Relaxed structures: P4/mmm NbRu(101) on Fm-3m Pd(111)

5 cells of NbRu(101) on 10 of Pd(111), with [1-2-1] along [2-31]; the film is strained by −0.7% and −4.4% in the plane and +2.9% along its normal. The learned potential PET-MAD placed the film on the substrate, for up to three pairs of terminations. DFT then relaxed up to 6 Å on each side of the interface, with the rest of the substrate held and the rest of the film rigid, and the same atoms of each slab alone.

The interface (30 Nb, 60 Pd and 30 Ru atoms), relaxed in r2SCAN+rVV10:
120
Lattice="-1.3779 7.1597 0 -8.2673 -4.7731 0 0 0 38.4" pbc="T T F"
Pd -8.265 -1.592 6.606
Pd -5.509 -1.592 6.606
Pd -6.887 0.795 6.606
Pd -4.131 0.795 6.606
Pd -1.375 0.795 6.606
Pd -8.265 3.182 6.606
Pd -5.509 3.182 6.606
Pd -2.753 3.182 6.606
Pd -4.131 5.568 6.606
Pd -1.375 5.568 6.606
Pd -8.266 -3.185 8.862
Pd -6.888 -0.799 8.862
Pd -4.133 -0.799 8.862
Pd -8.266 1.588 8.862
Pd -5.511 1.588 8.862
Pd -2.755 1.588 8.862
Pd -6.888 3.974 8.862
Pd -4.133 3.974 8.862
Pd -1.377 3.975 8.862
Pd -2.755 6.361 8.862
Pd -6.889 -2.387 11.089
Pd -4.134 -2.387 11.089
Pd -8.267 0 11.089
Pd -5.511 0 11.089
Pd -2.756 0 11.089
Pd 0 0 11.089
Pd -6.889 2.387 11.089
Pd -4.134 2.387 11.089
Pd -1.378 2.387 11.089
Pd -2.756 4.773 11.089
Pd -6.889 -3.952 13.322
Pd -8.27 -1.559 13.332
Pd -5.507 -1.556 13.32
Pd -2.755 -1.542 13.323
Pd -6.884 0.817 13.309
Pd -1.384 0.838 13.325
Pd -4.128 0.851 13.314
Pd -5.516 3.234 13.311
Pd -2.766 3.226 13.324
Pd -1.384 5.604 13.319
Pd -4.138 -0.682 15.542
Pd -8.249 1.604 15.543
Pd -5.537 1.687 15.541
Pd -8.274 -3.138 15.569
Pd -5.555 -3.128 15.579
Pd -6.885 -0.758 15.571
Pd -1.402 -0.74 15.575
Pd -2.769 1.678 15.591
Pd -1.414 4.03 15.57
Pd -4.165 4.058 15.565
Pd -4.217 -2.22 17.753
Pd -8.297 -0.03 17.803
Pd -5.52 0.146 17.8
Pd -9.624 2.351 17.751
Pd -6.899 -2.352 17.931
Pd -2.732 0.092 17.893
Pd -1.371 2.413 17.88
Pd -6.922 2.453 17.927
Pd -4.202 2.484 17.874
Pd -2.815 4.791 17.89
Nb -5.793 -1.005 20.024
Nb -0.68 0.614 20.04
Nb -8.043 1.098 20.025
Nb -4.882 4.248 20.036
Nb -2.779 2.428 20.052
Ru -8.406 -1.544 20.302
Ru -5.415 1.631 20.297
Ru -6.221 -3.536 20.372
Ru -3.274 -0.317 20.421
Ru -2.285 5.168 20.429
Ru -6.917 0.039 22.406
Nb -7.335 -2.576 22.472
Ru -4.724 -1.898 22.465
Nb -2.085 -1.159 22.511
Nb -4.295 0.738 22.48
Ru -1.677 1.481 22.462
Ru -9.11 1.974 22.472
Nb -6.483 2.657 22.471
Ru -3.894 3.359 22.458
Nb -1.256 4.107 22.485
Ru -6.207 -3.508 24.682
Ru -8.394 -1.583 24.707
Ru -3.181 -0.171 24.705
Ru -5.388 1.736 24.689
Ru -2.337 5.09 24.713
Nb -5.77 -0.886 24.836
Nb -7.981 1.041 24.837
Nb -2.74 2.458 24.85
Nb -0.543 0.566 24.855
Nb -4.94 4.354 24.854
Nb -7.013 -2.198 27.116
Ru -4.395 -1.482 27.116
Nb -1.777 -0.766 27.116
Ru -6.599 0.427 27.116
Nb -3.982 1.143 27.116
Ru -1.363 1.859 27.116
Ru -8.804 2.336 27.116
Nb -6.186 3.052 27.116
Ru -3.568 3.768 27.116
Nb -0.95 4.484 27.116
Nb -8.238 -3.478 29.398
Nb -5.206 -0.137 29.398
Nb -7.411 1.773 29.398
Nb -2.175 3.204 29.398
Nb -4.38 5.114 29.398
Ru -5.576 -2.747 29.619
Ru -7.781 -0.838 29.619
Ru -2.545 0.594 29.619
Ru -4.749 2.503 29.619
Ru -1.718 5.844 29.619
Ru -4.082 -1.083 31.568
Ru -6.286 0.827 31.568
Ru -1.05 2.259 31.568
Ru -8.491 2.736 31.568
Ru -3.255 4.168 31.568
Nb -6.707 -1.811 31.826
Nb -1.471 -0.379 31.826
Nb -8.911 0.098 31.826
Nb -3.675 1.531 31.826
Nb -5.88 3.44 31.826

The strained slab of P4/mmm NbRu(101) alone (30 Nb and 30 Ru atoms), relaxed in r2SCAN+rVV10:
60
Lattice="-1.3779 7.1597 0 -8.2673 -4.7731 0 0 0 25.6" pbc="T T F"
Nb -5.72 -0.849 6.93
Nb -0.484 0.583 6.93
Nb -7.925 1.06 6.93
Nb -2.689 2.492 6.93
Nb -4.894 4.402 6.93
Ru -6.129 -3.463 7.171
Ru -8.334 -1.554 7.171
Ru -3.098 -0.122 7.171
Ru -5.302 1.787 7.171
Ru -2.271 5.129 7.171
Nb -7.247 -2.532 9.302
Ru -4.639 -1.814 9.264
Nb -2.011 -1.1 9.302
Ru -6.843 0.096 9.264
Nb -4.216 0.809 9.302
Ru -1.607 1.528 9.264
Ru -9.048 2.005 9.264
Nb -6.42 2.718 9.302
Ru -3.812 3.437 9.264
Nb -1.184 4.15 9.302
Ru -6.125 -3.444 11.527
Ru -8.33 -1.535 11.527
Ru -3.094 -0.103 11.527
Ru -5.298 1.806 11.527
Ru -2.267 5.147 11.527
Nb -5.697 -0.813 11.685
Nb -0.462 0.619 11.685
Nb -7.902 1.096 11.685
Nb -2.666 2.528 11.685
Nb -4.871 4.437 11.685
Nb -6.919 -2.126 13.951
Ru -4.301 -1.41 13.951
Nb -1.683 -0.695 13.951
Nb -9.124 -0.217 13.951
Ru -6.506 0.499 13.951
Nb -3.888 1.215 13.951
Ru -1.27 1.931 13.951
Ru -8.71 2.408 13.951
Nb -6.093 3.124 13.951
Ru -3.474 3.84 13.951
Nb -8.144 -3.406 16.234
Nb -5.113 -0.065 16.234
Nb -7.317 1.844 16.234
Nb -2.081 3.276 16.234
Nb -4.286 5.186 16.234
Ru -5.482 -2.676 16.454
Ru -7.687 -0.766 16.454
Ru -2.451 0.666 16.454
Ru -4.656 2.575 16.454
Ru -1.624 5.916 16.454
Ru -3.988 -1.011 18.403
Ru -6.193 0.898 18.403
Ru -0.957 2.33 18.403
Ru -8.397 2.808 18.403
Ru -3.161 4.24 18.403
Nb -6.613 -1.739 18.662
Nb -1.377 -0.307 18.662
Nb -8.818 0.17 18.662
Nb -3.582 1.602 18.662
Nb -5.786 3.511 18.662
